Relaxed structures from a DFT study of an O vacancy in a stack of orthorhombic Hf0.5Zr0.5O2 between W(001) electrodes with 6.0 more O per nm²

They can include metastable forms and reference structures, such as a clean host or a free molecule. Learned potentials proposed many of the starting structures, and made any amorphous part.

A periodic cell (Hf30O135W78Zr30), relaxed in r2SCAN:
273
Lattice="11.3919 0 0 0.3881 11.6729 0 0.3466 0.543 26.3883" pbc="T T T"
W 3.137 1.845 0.004
W 9.335 4.94 0.014
W 6.734 6.805 0.027
W 11.221 7.657 -0.001
W 4.15 8.749 0.047
W 8.537 9.408 0.042
W 0.432 3.207 0.084
W 2.339 5.945 0.073
W 9.993 0.442 0.166
W 4.517 6.456 1.55
W 1.967 8.226 1.54
W 6.364 9.14 1.55
W 3.84 11.039 1.497
W 7.821 0.093 1.625
W 0.809 0.949 1.569
W 5.29 1.99 1.598
W 9.638 2.713 1.615
W 2.674 3.746 1.592
W 7.109 4.586 1.56
W 11.484 5.438 1.587
W 8.961 7.205 1.575
W 10.753 9.888 1.566
W 6.73 6.847 3.136
W 4.162 8.688 3.142
W 10.017 0.534 3.22
W 3.055 1.487 3.162
W 7.448 2.344 3.193
W 0.455 3.225 3.198
W 4.892 4.178 3.155
W 9.281 5.014 3.172
W 2.305 5.968 3.175
W 11.129 7.721 3.169
W 8.578 9.522 3.167
W 1.593 10.448 3.152
W 6.004 11.363 3.159
W 4.516 6.404 4.626
W 0.841 1.012 4.715
W 5.263 1.915 4.741
W 9.648 2.788 4.745
W 2.676 3.702 4.668
W 7.083 4.584 4.708
W 11.477 5.487 4.712
W 8.915 7.286 4.69
W 1.953 8.205 4.651
W 6.358 9.097 4.674
W 10.783 9.996 4.695
W 3.81 10.912 4.65
W 7.811 0.103 4.773
W 9.98 0.627 6.343
W 3.078 1.42 6.322
W 4.868 4.169 6.3
W 9.257 5.028 6.289
W 2.29 5.954 6.278
W 6.681 6.822 6.252
W 11.113 7.749 6.274
W 4.134 8.636 6.281
W 8.621 9.558 6.307
W 1.635 10.439 6.282
W 5.997 11.276 6.313
W 7.427 2.343 6.359
W 0.477 3.287 6.352
W 4.461 6.437 7.635
W 2.705 3.711 7.67
W 3.792 10.787 7.739
W 0.806 0.994 7.798
W 8.775 7.232 7.803
W 1.775 8.057 7.785
W 6.432 9.085 7.776
W 10.845 10.109 7.759
W 5.399 1.862 7.914
W 9.711 2.964 7.946
W 7.133 4.639 7.884
W 11.33 5.726 7.929
W 8.151 11.516 8.126
O 6.183 0.713 9.307
O 8.412 3.867 9.347
O 9.884 6.382 9.283
O 11.836 11.428 9.338
O 1.714 1.763 9.503
O 2.777 4.247 9.506
O 4.25 6.692 9.544
O 7.791 7.824 9.531
O 10.614 9.072 9.452
O 5.524 9.253 9.509
O 8.869 1.023 9.559
O 6.342 5.203 9.744
O 3.375 10.624 9.685
O 1.788 8.19 9.8
O 4.896 2.84 9.859
O 10.68 2.971 9.865
O 0.645 5.549 9.921
O 8.248 10.474 9.983
Zr 3.695 8.508 10.432
Zr 8.138 5.89 10.454
Zr 11.34 7.415 10.547
Zr 10.189 10.823 10.53
Zr 1.087 3.658 10.586
Zr 4.449 4.87 10.579
Zr 2.123 11.842 10.747
Zr 8.91 2.474 10.91
Zr 7.03 9.152 10.952
Zr 5.26 1.291 11.069
O 7.102 1.886 11.869
O 8.249 4.333 11.937
O 9.798 6.485 11.877
O 3.682 6.676 11.903
O 10.613 9.04 11.926
O 6.231 11.124 11.898
O 0.612 11.186 11.938
O 1.247 1.925 12.017
O 2.885 4.109 11.965
O 5.183 8.778 11.961
O 3.427 0.516 12.065
O 7.299 7.261 12.115
O 2.785 9.648 12.199
O 9.253 0.356 12.272
O 5.596 5.034 12.412
O 1.079 7.371 12.437
O 0.471 4.648 12.472
O 10.051 2.719 12.627
O 8.147 9.697 12.64
O 4.885 2.464 12.756
Hf 2.142 5.768 13.135
Hf 5.362 6.981 13.145
Hf 4.559 10.41 13.139
Hf 9.971 4.723 13.203
Hf 9.166 8.032 13.199
Hf 0.933 9.343 13.152
Hf 7.846 11.682 13.203
Hf 11.085 1.086 13.273
Hf 2.909 2.418 13.266
Hf 6.631 3.501 13.256
O 7.267 1.735 14.429
O 3.662 6.546 14.449
O 5.172 8.737 14.418
O 6.057 11.247 14.417
O 1.207 1.871 14.533
O 2.767 4.055 14.524
O 8.155 4.252 14.475
O 9.68 6.379 14.461
O 10.583 8.863 14.469
O 0.678 11.033 14.452
O 6.099 6.112 14.921
O 7.902 8.109 14.936
O 1.64 8.449 14.935
O 3.389 10.492 14.852
O 9.953 1.12 15.019
O 3.638 1.427 14.987
O 10.579 3.818 15.048
O 1.016 5.805 14.965
O 8.513 10.833 15.004
O 5.549 3.506 15.098
Zr 5.54 1.446 15.722
Zr 8.877 2.687 15.748
Zr 7.96 6.11 15.748
Zr 3.503 8.431 15.733
Zr 6.822 9.667 15.704
Zr 1.057 3.794 15.81
Zr 4.382 5.019 15.787
Zr 11.341 7.322 15.76
Zr 10.399 10.769 15.782
Zr 2.364 11.988 15.804
O 7.347 1.914 17.007
O 8.227 4.432 17.018
O 9.768 6.613 17.011
O 3.772 6.79 17.046
O 5.305 8.941 16.995
O 10.695 9.097 17.019
O 0.802 11.302 17.015
O 6.184 11.431 16.98
O 1.349 2.124 17.095
O 2.879 4.291 17.109
O 2.85 9.495 17.441
O 4.898 2.406 17.536
O 10.046 2.731 17.53
O 0.423 4.804 17.546
O 5.576 5.075 17.537
O 7.325 7.099 17.529
O 1.117 7.392 17.515
O 8.01 9.725 17.474
O 3.132 0.394 17.559
O 9.788 11.76 17.565
Hf 7.872 11.731 18.247
Hf 11.118 1.176 18.318
Hf 6.623 3.481 18.251
Hf 9.905 4.746 18.276
Hf 5.444 7.059 18.327
Hf 9.041 8.156 18.274
Hf 0.975 9.424 18.261
Hf 4.591 10.478 18.27
Hf 3.02 2.414 18.362
Hf 2.132 5.827 18.363
O 8.128 4.236 19.545
O 5.127 8.732 19.542
O 10.559 8.914 19.538
O 0.693 11.068 19.529
O 6.102 11.216 19.514
O 7.26 1.74 19.555
O 9.645 6.416 19.553
O 3.662 6.509 19.627
O 1.233 1.847 19.653
O 2.682 4.035 19.684
O 9.954 1.187 20.049
O 5.44 3.495 19.96
O 10.585 3.815 20.006
O 7.88 8.169 20.016
O 1.639 8.452 19.96
O 3.421 10.491 20.034
O 8.515 10.804 20.007
O 3.685 1.428 20.098
O 0.965 5.831 20.091
O 6.079 6.129 20.11
Zr 5.595 1.436 20.79
Zr 11.287 7.396 20.814
Zr 10.375 10.823 20.767
Zr 8.862 2.728 20.859
Zr 4.416 4.944 20.906
Zr 7.964 6.144 20.858
Zr 3.459 8.463 20.858
Zr 6.835 9.692 20.863
Zr 2.412 12 20.896
Zr 0.962 3.806 20.969
O 0.792 11.267 22.05
O 8.227 4.485 22.109
O 9.789 6.665 22.139
O 5.284 8.959 22.11
O 10.651 9.2 22.117
O 6.191 11.467 22.078
O 7.37 1.986 22.235
O 3.729 6.826 22.242
O 1.364 2.121 22.27
O 2.862 4.324 22.307
O 4.951 2.566 22.374
O 10.266 2.908 22.425
O 1.187 7.609 22.44
O 2.823 9.59 22.523
O 9.772 11.964 22.496
O 0.455 5.018 22.629
O 5.613 5.077 22.615
O 7.341 7.238 22.582
O 8.069 9.827 22.554
O 3.225 0.492 22.741
Hf 11.049 1.176 23.239
Hf 3.176 2.513 23.306
Hf 0.917 9.578 23.33
Hf 9.882 4.813 23.36
Hf 2.094 6.081 23.358
Hf 5.496 7.049 23.382
Hf 9.099 8.224 23.435
Hf 4.582 10.447 23.405
Hf 7.849 11.79 23.389
Hf 6.524 3.462 23.54
O 8.311 3.856 24.604
O 10.803 8.785 24.616
O 6.046 11.219 24.622
O 0.94 11.315 24.579
O 9.357 6.366 24.656
O 5.053 8.594 24.66
O 4.643 3.321 24.773
O 3.653 5.888 24.823
O 6.888 1.711 24.867
O 10.138 1.751 24.876
O 8.927 11.03 24.888
O 2.054 2.899 24.981
O 6.33 6.073 24.997
O 1.475 7.246 24.995
O 11.022 4.492 25.078
O 7.96 8.582 25.084
O 3.298 10.312 25.059
W 7.747 3.017 26.333
W 5.281 4.772 26.28
W 1.921 10.938 26.375
W 6.382 12.094 26.374
